Relaxed structures: I41/amd TbPO4(110) on Pm-3m BaSnO3(100)

3 cells of TbPO4(110) on 5 of BaSnO3(100), with [001] along [011]; the film is strained by −0.1% and −3.5% in the plane and +2.1% along its normal. The learned potential PET-MAD placed the film on the substrate, for up to three pairs of terminations. DFT then relaxed up to 6 Å on each side of the interface, with the rest of the substrate held and the rest of the film rigid, and the same atoms of each slab alone.

The interface (25 Ba, 171 O, 24 P, 25 Sn and 24 Tb atoms), relaxed in r2SCAN+rVV10:
269
Lattice="4.1233 4.1233 0 -12.3698 8.2465 0 0 0 53.76" pbc="T T F"
O -2.065 2.06 7.02
O 2.059 2.06 7.02
O -6.188 6.183 7.02
O -2.065 6.183 7.02
O -6.188 10.307 7.02
Ba -4.122 4.122 7.144
Ba 0.001 4.122 7.144
Ba -12.368 8.245 7.144
Ba -8.245 8.245 7.144
Ba -4.122 8.245 7.144
Sn -2.063 2.059 9.059
O 0 2.06 9.08
Sn 2.061 2.059 9.059
O -2.061 4.122 9.08
O 2.062 4.122 9.08
O -8.246 6.183 9.08
Sn -6.186 6.183 9.059
O -4.123 6.183 9.08
Sn -2.063 6.183 9.059
O 0 6.183 9.08
O -10.308 8.245 9.08
O -6.184 8.245 9.08
O -2.061 8.245 9.08
O -8.247 10.306 9.08
Sn -6.186 10.306 9.059
O -2.063 2.062 11.129
O 2.061 2.062 11.129
O -6.186 6.185 11.129
O -2.063 6.185 11.129
O -6.186 10.309 11.129
Ba -4.126 4.12 11.158
Ba -0.003 4.12 11.158
Ba 4.121 4.12 11.158
Ba -8.249 8.244 11.158
Ba -4.126 8.244 11.158
Sn -2.062 2.062 13.193
O 0 2.062 13.193
Sn 2.062 2.062 13.193
O -6.185 4.123 13.193
O -2.062 4.123 13.193
O 2.062 4.123 13.193
O -8.247 6.185 13.193
Sn -6.185 6.185 13.193
O -4.123 6.185 13.193
Sn -2.062 6.185 13.193
O 0 6.185 13.193
O -10.308 8.246 13.193
O -6.185 8.246 13.193
O -8.246 10.308 13.193
Sn -6.185 10.308 13.193
Ba 0 0 15.254
O -2.062 2.062 15.254
O 2.062 2.062 15.254
Ba -4.123 4.123 15.254
Ba 0 4.123 15.254
O -6.185 6.185 15.254
O -2.062 6.185 15.254
Ba -8.246 8.246 15.254
Ba -4.123 8.246 15.254
O -6.185 10.308 15.254
Sn -2.062 2.062 17.316
O 0 2.062 17.316
Sn 2.062 2.062 17.316
O -6.185 4.123 17.316
O -2.062 4.123 17.316
O 2.062 4.123 17.316
O -8.247 6.185 17.316
Sn -6.185 6.185 17.316
O -4.123 6.185 17.316
Sn -2.062 6.185 17.316
O 0 6.185 17.316
O -10.308 8.246 17.316
O -6.185 8.246 17.316
O -8.246 10.308 17.316
Sn -6.185 10.308 17.316
Ba 0 0 19.378
O -2.062 2.062 19.378
O 2.062 2.062 19.378
Ba -4.123 4.123 19.378
Ba 0 4.123 19.378
O -6.185 6.185 19.378
O -2.062 6.185 19.378
Ba -8.246 8.246 19.378
Ba -4.123 8.246 19.378
O -6.185 10.308 19.378
Sn -2.057 2.059 21.447
O -0.002 2.06 21.425
O -6.154 4.115 21.417
O -2.05 4.116 21.424
O -8.244 6.163 21.408
Sn -6.18 6.184 21.421
O -4.123 6.215 21.393
Sn -2.058 6.177 21.427
O -10.319 8.251 21.4
O -6.215 8.267 21.441
Sn -6.185 10.325 21.431
Sn 2.052 2.055 21.455
O 2.069 4.114 21.468
O 0 6.188 21.464
O -8.243 10.299 21.472
Ba -4.116 8.251 23.393
O -2.069 2.028 23.517
Ba -4.095 4.12 23.503
Ba 4.08 4.111 23.526
O -2.202 6.088 23.486
O -6.171 6.193 23.456
Ba -8.242 8.254 23.481
O -10.316 10.255 23.539
O -6.049 10.492 23.517
Ba 0.019 4.125 23.554
O -6.09 8.23 25.12
O -2.14 8.273 25.104
O 0.012 2.026 25.238
O -8.317 10.272 25.303
O 0.068 6.21 25.373
Sn -6.191 6.186 25.506
Sn -1.976 6.291 25.498
Sn -6.27 10.199 25.515
Sn -2.016 2.162 25.583
Sn -10.346 10.201 25.641
O -2.026 4.251 25.668
O 2.063 4.124 26.081
O -8.113 6.399 26.102
O -10.3 8.068 26.099
O -4.276 6.015 26.156
O -2.312 7.101 27.413
O -5.992 9.477 27.458
O -1.386 2.126 27.635
O 1.248 2.143 27.68
O -4.004 3.332 27.928
O -8.477 9.374 27.878
Tb -9.056 7.226 28.227
Tb 1.987 4.205 28.426
Tb -3.559 5.497 28.394
P -0.08 2.156 28.453
P -1.268 7.454 28.508
P -7.113 9.282 28.514
O -5.639 4.758 29.071
O -7.004 7.861 29.121
O -0.032 3.467 29.247
O -0.167 0.886 29.304
O -1.584 6.355 29.523
O -6.808 10.428 29.471
O -8.281 5.527 29.926
O -4.321 7.095 29.919
O 2.725 2.799 30.101
O 1.219 5.694 30.075
O -9.75 8.492 30.119
O -2.808 4.136 30.169
Tb -6.308 6.307 30.837
P -4.233 8.377 30.788
P -2.837 2.825 30.959
Tb -0.774 4.882 30.996
P -9.701 9.769 30.954
Tb -7.632 11.836 30.998
O -5.5 8.324 31.669
O -2.959 8.399 31.662
O 1.389 1.487 31.805
O -1.539 2.849 31.783
O -8.446 9.82 31.834
O -4.074 2.756 31.862
O -4.785 5.558 32.539
O -7.758 7.034 32.547
O 0.71 4.174 32.569
O 3.245 4.292 32.576
O -2.238 5.656 32.592
O -10.299 6.937 32.586
Tb -0.089 2.174 33.425
P 1.975 4.235 33.426
P -3.523 5.609 33.426
P -9.021 6.984 33.426
Tb -1.464 7.672 33.425
Tb -6.961 9.046 33.425
O 1.926 2.965 34.282
O -3.572 4.34 34.282
O 2.022 5.504 34.282
O -3.475 6.879 34.282
O -8.973 8.253 34.282
O -4.946 9.837 34.282
O 0.648 0.696 35.052
O -0.823 3.654 35.053
O -6.32 5.028 35.053
O -0.727 6.194 35.052
O -6.224 7.568 35.052
O -7.695 10.526 35.053
Tb -2.836 2.862 35.909
P -0.776 4.924 35.909
P -6.274 6.299 35.909
Tb -4.21 8.359 35.909
Tb -9.708 9.734 35.909
P -7.648 11.796 35.909
O 3.448 3.509 36.761
O -2.05 4.883 36.761
O 0.495 4.966 36.765
O -7.548 6.257 36.761
O -5.003 6.34 36.765
O -10.501 7.715 36.765
O -1.36 2.132 37.539
O 1.186 2.215 37.54
O -4.312 3.59 37.54
O -2.734 7.63 37.539
O -8.232 9.004 37.539
O -5.686 9.087 37.54
P -0.087 2.173 38.393
Tb 1.972 4.236 38.393
Tb -3.525 5.61 38.393
Tb -9.023 6.985 38.393
P -1.461 7.671 38.393
P -6.959 9.045 38.393
O -0.136 0.904 39.25
O -1.51 6.401 39.25
O -7.008 7.776 39.25
O -0.039 3.443 39.25
O -5.537 4.817 39.25
O -6.912 10.315 39.25
O 2.709 2.758 40.02
O -2.788 4.132 40.02
O 1.239 5.716 40.021
O -4.259 7.09 40.021
O -9.756 8.464 40.021
O -4.163 9.63 40.02
P -2.838 2.863 40.876
Tb -0.774 4.923 40.876
Tb -6.272 6.298 40.876
P -4.212 8.36 40.876
P -9.71 9.735 40.876
Tb -7.647 11.795 40.876
O 1.392 1.425 41.739
O -4.106 2.8 41.739
O -1.572 2.925 41.742
O -5.48 8.297 41.739
O -2.946 8.423 41.742
O -8.444 9.797 41.742
O 0.702 4.166 42.483
O 3.244 4.307 42.48
O -4.795 5.54 42.483
O -2.254 5.682 42.48
O -10.293 6.914 42.483
O -7.752 7.056 42.48
P 1.974 4.236 43.331
P -3.523 5.61 43.331
P -9.021 6.985 43.331
Tb -0.089 2.175 43.375
Tb -1.464 7.672 43.375
Tb -6.962 9.047 43.375
O 1.946 2.957 44.179
O -3.552 4.331 44.179
O 2.002 5.513 44.181
O -3.495 6.888 44.181
O -8.993 8.262 44.181
O -4.926 9.829 44.179
O 0.555 0.713 45.051
O -0.73 3.634 45.053
O -6.227 5.008 45.053
O -0.82 6.211 45.051
O -6.318 7.585 45.051
O -7.602 10.506 45.053
Tb -2.837 2.862 45.725
Tb -4.212 8.36 45.725
Tb -9.709 9.735 45.725
P -0.776 4.924 45.955
P -6.273 6.298 45.955
P -7.648 11.796 45.955
O -2.05 4.695 46.762
O 0.498 5.154 46.763
O -7.548 6.07 46.762
O -5 6.528 46.763
O -10.497 7.903 46.763
O -8.922 11.568 46.762

The strained slab of I41/amd TbPO4(110) alone (96 O, 24 P and 24 Tb atoms), relaxed in r2SCAN+rVV10:
144
Lattice="4.1233 4.1233 0 -12.3698 8.2465 0 0 0 33.6" pbc="T T F"
O -1.355 1.955 7.171
O 1.19 2.386 7.174
O -4.308 3.761 7.174
O -2.73 7.453 7.171
O -8.228 8.827 7.171
O -5.682 9.259 7.174
P -0.083 2.171 7.984
P -1.458 7.669 7.984
P -6.956 9.043 7.984
Tb 1.978 4.233 8.182
Tb -3.52 5.608 8.182
Tb -9.018 6.982 8.182
O -0.043 0.884 8.886
O -0.127 3.461 8.883
O -5.625 4.835 8.883
O -1.417 6.381 8.886
O -6.915 7.756 8.886
O -6.999 10.333 8.883
O 2.693 2.763 9.752
O -2.805 4.137 9.752
O 1.261 5.705 9.751
O -4.237 7.08 9.751
O -9.734 8.454 9.751
O -4.179 9.635 9.752
P -2.834 2.859 10.604
Tb -0.771 4.92 10.568
Tb -6.269 6.295 10.568
P -4.208 8.357 10.604
P -9.706 9.731 10.604
Tb -7.643 11.792 10.568
O 1.395 1.421 11.458
O -4.103 2.796 11.458
O -1.564 2.921 11.457
O -5.477 8.293 11.458
O -2.938 8.419 11.457
O -8.436 9.793 11.457
O 0.711 4.178 12.211
O 3.247 4.287 12.211
O -4.787 5.553 12.211
O -2.251 5.661 12.211
O -10.285 6.927 12.211
O -7.749 7.036 12.211
Tb -0.086 2.172 13.075
P 1.978 4.232 13.075
P -3.519 5.607 13.075
P -9.017 6.981 13.075
Tb -1.46 7.67 13.075
Tb -6.958 9.044 13.075
O 1.929 2.963 13.932
O -3.568 4.337 13.932
O 2.026 5.502 13.932
O -3.472 6.876 13.932
O -8.969 8.251 13.932
O -4.943 9.835 13.932
O 0.651 0.694 14.702
O -0.819 3.651 14.703
O -6.316 5.026 14.703
O -0.723 6.191 14.702
O -6.221 7.566 14.702
O -7.691 10.524 14.703
Tb -2.832 2.859 15.559
P -0.773 4.922 15.559
P -6.27 6.296 15.559
Tb -4.207 8.357 15.559
Tb -9.705 9.731 15.559
P -7.645 11.794 15.559
O 3.452 3.506 16.41
O -2.046 4.88 16.41
O 0.498 4.963 16.414
O -7.544 6.255 16.41
O -4.999 6.338 16.414
O -10.497 7.712 16.414
O -1.356 2.129 17.189
O 1.189 2.213 17.19
O -4.308 3.587 17.19
O -2.73 7.627 17.189
O -8.228 9.002 17.189
O -5.683 9.085 17.19
P -0.083 2.171 18.043
Tb 1.976 4.234 18.043
Tb -3.522 5.608 18.043
Tb -9.019 6.982 18.043
P -1.458 7.668 18.043
P -6.955 9.043 18.043
O -0.132 0.901 18.9
O -0.036 3.44 18.9
O -5.533 4.815 18.9
O -1.507 6.399 18.9
O -7.004 7.773 18.9
O -6.908 10.312 18.9
O 2.713 2.755 19.669
O -2.785 4.13 19.669
O 1.243 5.713 19.67
O -4.255 7.088 19.67
O -9.753 8.462 19.67
O -4.159 9.628 19.669
P -2.834 2.86 20.526
Tb -0.771 4.921 20.526
Tb -6.268 6.295 20.526
P -4.209 8.358 20.526
P -9.706 9.732 20.526
Tb -7.643 11.793 20.526
O 1.396 1.423 21.389
O -4.102 2.797 21.389
O -1.568 2.923 21.392
O -5.476 8.295 21.389
O -2.942 8.421 21.392
O -8.44 9.795 21.392
O 0.706 4.163 22.132
O 3.247 4.305 22.13
O -4.792 5.537 22.132
O -2.25 5.679 22.13
O -10.289 6.912 22.132
O -7.748 7.054 22.13
Tb -0.086 2.172 23.025
P 1.978 4.233 22.98
P -3.52 5.608 22.98
P -9.017 6.982 22.98
Tb -1.46 7.67 23.025
Tb -6.958 9.044 23.025
O 1.949 2.954 23.829
O -3.548 4.329 23.829
O 2.006 5.511 23.831
O -3.492 6.885 23.831
O -8.989 8.259 23.831
O -4.923 9.826 23.829
O 0.558 0.711 24.701
O -0.726 3.631 24.703
O -6.224 5.006 24.703
O -0.816 6.209 24.701
O -6.314 7.583 24.701
O -7.598 10.504 24.703
Tb -2.833 2.86 25.375
Tb -4.208 8.358 25.375
Tb -9.706 9.732 25.375
P -0.772 4.921 25.605
P -6.27 6.296 25.605
P -7.644 11.793 25.605
O -2.046 4.693 26.412
O 0.502 5.151 26.413
O -7.544 6.067 26.412
O -4.996 6.526 26.413
O -10.494 7.9 26.413
O -8.918 11.565 26.412

The interface (25 Ba, 171 O, 24 P, 25 Sn and 24 Tb atoms), relaxed in r2SCAN+rVV10:
269
Lattice="4.1233 4.1233 0 -12.3698 8.2465 0 0 0 53.76" pbc="T T F"
Sn -2.063 2.06 6.793
O -0.001 2.059 6.775
Sn 2.06 2.06 6.793
O -6.182 4.121 6.775
O -2.059 4.122 6.775
O 2.064 4.122 6.775
O -8.248 6.182 6.775
Sn -6.187 6.184 6.793
O -4.124 6.182 6.775
Sn -2.063 6.184 6.793
O -0.001 6.182 6.775
O -10.306 8.245 6.775
O -6.182 8.245 6.775
O -8.248 10.306 6.775
Sn -6.187 10.307 6.793
O -2.062 2.061 8.82
O 2.062 2.061 8.82
Ba -4.125 4.12 8.766
Ba -0.002 4.12 8.766
Ba 4.122 4.12 8.766
O -6.185 6.184 8.82
O -2.062 6.184 8.82
Ba -8.248 8.243 8.766
Ba -4.125 8.243 8.766
O -6.185 10.307 8.82
Sn -2.061 2.06 10.882
O 0.001 2.061 10.876
O -6.183 4.122 10.877
O -2.059 4.122 10.877
O 2.064 4.122 10.877
O -8.246 6.184 10.876
Sn -6.184 6.183 10.882
O -4.123 6.185 10.876
Sn -2.061 6.183 10.882
O 0.001 6.184 10.876
O -10.306 8.245 10.877
O -6.183 8.245 10.877
Sn -10.307 10.306 10.882
O -8.246 10.308 10.876
Sn -6.184 10.306 10.882
Ba 0 0 12.936
O -2.062 2.062 12.936
O 2.062 2.062 12.936
Ba -4.123 4.123 12.936
Ba 0 4.123 12.936
O -6.185 6.185 12.936
O -2.062 6.185 12.936
Ba -8.246 8.246 12.936
Ba -4.123 8.246 12.936
O -6.185 10.308 12.936
Sn -2.062 2.062 14.998
O 0 2.062 14.998
Sn 2.062 2.062 14.998
O -6.185 4.123 14.998
O -2.062 4.123 14.998
O 2.062 4.123 14.998
O -8.247 6.185 14.998
Sn -6.185 6.185 14.998
O -4.123 6.185 14.998
Sn -2.062 6.185 14.998
O 0 6.185 14.998
O -10.308 8.246 14.998
O -6.185 8.246 14.998
O -8.246 10.308 14.998
Sn -6.185 10.308 14.998
Ba 0 0 17.059
O -2.062 2.062 17.059
O 2.062 2.062 17.059
Ba -4.123 4.123 17.059
Ba 0 4.123 17.059
O -6.185 6.185 17.059
O -2.062 6.185 17.059
Ba -8.246 8.246 17.059
Ba -4.123 8.246 17.059
O -6.185 10.308 17.059
Sn -2.062 2.062 19.121
O 0 2.062 19.121
Sn 2.062 2.062 19.121
O -6.185 4.123 19.121
O -2.062 4.123 19.121
O 2.062 4.123 19.121
O -8.247 6.185 19.121
Sn -6.185 6.185 19.121
O -4.123 6.185 19.121
Sn -2.062 6.185 19.121
O 0 6.185 19.121
O -10.308 8.246 19.121
O -6.185 8.246 19.121
O -8.246 10.308 19.121
Sn -6.185 10.308 19.121
O 2.051 2.092 21.145
O -6.172 10.277 21.146
O -2.143 2.12 21.215
Ba -4.123 4.124 21.186
Ba 0.001 4.106 21.184
Ba 4.112 4.121 21.153
O -6.104 6.127 21.217
O -2.061 6.185 21.2
Ba -8.232 8.249 21.154
Ba -4.124 8.264 21.184
O -10.307 8.247 23.065
Sn 2.041 2.044 23.193
O -0.032 2.054 23.156
O 2.032 4.106 23.173
O -8.212 6.193 23.159
O -6.154 8.264 23.178
O -8.245 10.309 23.17
Sn -6.161 10.327 23.197
Sn -2.079 2.035 23.309
Sn -6.166 6.21 23.313
Sn -2.06 6.184 23.252
O -2.054 4.155 23.398
O -4.073 6.173 23.386
O -0.049 6.195 23.385
O -2.066 8.214 23.399
Ba -8.256 8.338 25.127
Ba -8.235 12.286 25.12
O -10.341 10.2 25.185
O -6.148 10.423 25.19
O -1.997 1.911 25.318
Ba 0.038 3.963 25.296
O -6.244 6.336 25.324
Ba -4.162 8.395 25.289
Ba -4.118 4.121 25.361
O -2.058 6.181 26.101
O 0.222 2.575 27.724
O -4.277 9.718 27.73
O 2.768 3.036 27.757
O -2.823 4.05 27.828
O -5.353 4.158 27.836
O -6.819 9.264 27.755
Tb -2.039 6.171 28.282
P 1.494 2.763 28.562
P -5.551 9.539 28.567
P -4.086 4.096 28.684
Tb -0.655 0.773 28.822
Tb -7.521 7.402 28.812
O -9.686 6.733 29.41
O -10.862 9.695 29.412
O 1.408 4.02 29.477
O -3.966 5.403 29.509
O -0.086 6.904 29.495
O -5.468 8.283 29.484
O -1.41 2.135 30.337
O -1.307 4.672 30.261
O -6.77 6.05 30.34
O -2.751 7.638 30.259
O -8.25 8.988 30.297
O -8.174 11.561 30.3
Tb 0.658 5.491 31.135
Tb -4.714 6.815 31.14
P -8.211 10.273 31.147
P -1.367 3.447 31.157
P -6.813 4.738 31.159
Tb -10.273 8.213 31.154
O -2.643 3.374 32.005
O -0.099 3.473 32.028
O -5.538 4.807 32.006
O -3.957 8.832 32.03
O -9.482 10.217 32.001
O -6.94 10.33 31.999
O 0.621 0.706 32.781
O 2.206 4.722 32.778
O -3.295 6.1 32.792
O -0.758 6.203 32.792
O -8.797 7.474 32.78
O -6.258 7.581 32.78
P -0.652 0.653 33.646
Tb 1.407 2.716 33.646
Tb -4.091 4.091 33.646
P -2.027 6.151 33.646
P -7.524 7.526 33.646
Tb -5.465 9.589 33.646
O -0.605 1.923 34.503
O 3.422 3.507 34.503
O -2.075 4.882 34.503
O -7.573 6.256 34.503
O -1.979 7.421 34.503
O -7.477 8.795 34.503
O -3.353 2.613 35.273
O 0.674 4.196 35.274
O -4.824 5.571 35.274
O -10.321 6.945 35.274
O -4.728 8.111 35.273
O -10.226 9.485 35.273
Tb -1.34 3.404 36.129
Tb -6.837 4.778 36.129
P 0.72 5.466 36.129
P -4.777 6.841 36.129
P -10.275 8.215 36.129
Tb -8.212 10.276 36.129
O -0.553 5.425 36.981
O 1.991 5.508 36.985
O -6.051 6.8 36.981
O -3.507 6.883 36.985
O -11.549 8.174 36.981
O -9.004 8.257 36.985
O 0.137 2.674 37.76
O 2.682 2.757 37.76
O -5.361 4.048 37.76
O -2.816 4.132 37.76
O -6.735 9.546 37.76
O -4.19 9.63 37.76
Tb -0.654 0.655 38.613
P 1.409 2.715 38.614
P -4.088 4.09 38.614
Tb -2.029 6.153 38.613
Tb -7.527 7.527 38.613
P -5.463 9.587 38.614
O 1.361 1.446 39.47
O -4.137 2.82 39.47
O 1.457 3.985 39.471
O -4.041 5.359 39.471
O -9.538 6.734 39.471
O -5.512 8.318 39.47
O -1.388 2.134 40.241
O -1.292 4.674 40.24
O -6.79 6.049 40.24
O -2.762 7.632 40.241
O -8.26 9.007 40.241
O -8.164 11.546 40.24
P -1.341 3.405 41.097
P -6.839 4.779 41.097
Tb 0.722 5.465 41.097
Tb -4.776 6.84 41.097
Tb -10.273 8.214 41.097
P -8.214 10.277 41.097
O -2.609 3.342 41.96
O -0.075 3.467 41.962
O -5.573 4.842 41.962
O -3.983 8.839 41.96
O -9.481 10.214 41.96
O -6.947 10.34 41.962
O 0.617 0.726 42.701
O 2.199 4.708 42.703
O -3.299 6.082 42.703
O -0.757 6.224 42.701
O -8.796 7.457 42.703
O -6.255 7.598 42.701
P -0.653 0.655 43.551
Tb 1.407 2.717 43.596
Tb -4.091 4.091 43.596
P -2.027 6.152 43.551
P -7.525 7.527 43.551
Tb -5.465 9.589 43.596
O -0.624 1.932 44.402
O 3.442 3.499 44.4
O -2.056 4.873 44.4
O -7.553 6.248 44.4
O -1.999 7.43 44.402
O -7.497 8.804 44.402
O -3.447 2.63 45.271
O 0.767 4.176 45.274
O -4.731 5.55 45.274
O -10.229 6.925 45.274
O -4.821 8.128 45.271
O -10.319 9.502 45.271
Tb -1.341 3.405 45.945
Tb -6.838 4.779 45.945
Tb -8.213 10.277 45.945
P 0.721 5.466 46.176
P -4.777 6.84 46.176
P -10.275 8.215 46.176
O -2.129 1.573 46.983
O -0.554 5.238 46.983
O -6.051 6.612 46.983
O -3.503 7.07 46.983
O -11.549 7.986 46.983
O -9.001 8.445 46.983
